Relaxed structures from a DFT study of the etch step NF3(g) → F (on 1 Ir) + NF2 (on 1 Ir) (NF3 breaking its N-F bond) on bare Ir(111)

They can include metastable forms and reference structures, such as a clean host or a free molecule. Learned potentials proposed many of the starting structures, and made any amorphous part.

A slab (F3Ir64N), relaxed in r2SCAN+rVV10 with the first 32 atoms held:
68
Lattice="10.8437 0 0 -5.4218 9.3909 0 0 0 22.5" pbc="T T F"
Ir 0 1.565 6
Ir 2.711 1.565 6
Ir 5.422 1.565 6
Ir 8.133 1.565 6
Ir -1.355 3.913 6
Ir 1.355 3.913 6
Ir 4.066 3.913 6
Ir 6.777 3.913 6
Ir -2.711 6.261 6
Ir 0 6.261 6
Ir 2.711 6.261 6
Ir 5.422 6.261 6
Ir -4.066 8.608 6
Ir -1.355 8.608 6
Ir 1.355 8.608 6
Ir 4.066 8.608 6
Ir 1.355 0.783 8.213
Ir 4.066 0.783 8.213
Ir 6.777 0.783 8.213
Ir 9.488 0.783 8.213
Ir 0 3.13 8.213
Ir 2.711 3.13 8.213
Ir 5.422 3.13 8.213
Ir 8.133 3.13 8.213
Ir -1.356 5.478 8.213
Ir 1.355 5.478 8.213
Ir 4.066 5.478 8.213
Ir 6.777 5.478 8.213
Ir -2.711 7.826 8.213
Ir 0 7.826 8.213
Ir 2.711 7.826 8.213
Ir 5.422 7.826 8.213
Ir 2.709 0.002 10.389
Ir 5.419 0.001 10.389
Ir 8.132 0.004 10.388
Ir 10.84 0.004 10.389
Ir 4.064 2.348 10.389
Ir -1.358 2.361 10.412
Ir 1.349 2.352 10.391
Ir 6.779 2.352 10.39
Ir -2.702 4.691 10.412
Ir -0.012 4.69 10.412
Ir 2.706 4.697 10.387
Ir 5.422 4.696 10.389
Ir -1.358 7.039 10.39
Ir 1.351 7.042 10.389
Ir 4.064 7.045 10.386
Ir 6.776 7.042 10.388
Ir 0.015 1.546 12.56
Ir 8.118 1.547 12.562
Ir 2.715 1.563 12.567
Ir 5.419 1.563 12.567
Ir 1.378 3.909 12.562
Ir 4.065 3.914 12.565
Ir 6.754 3.91 12.559
Ir -2.719 6.28 12.561
Ir 0.008 6.282 12.559
Ir 2.714 6.262 12.566
Ir 5.419 6.262 12.566
Ir -4.066 8.606 12.565
Ir -1.355 8.611 12.567
Ir 1.358 8.609 12.566
Ir 4.067 8.605 12.566
Ir -1.354 3.911 12.735
N -1.355 3.914 14.762
F -0.84 2.785 15.405
F 8.253 4.033 15.403
F -0.635 4.925 15.404
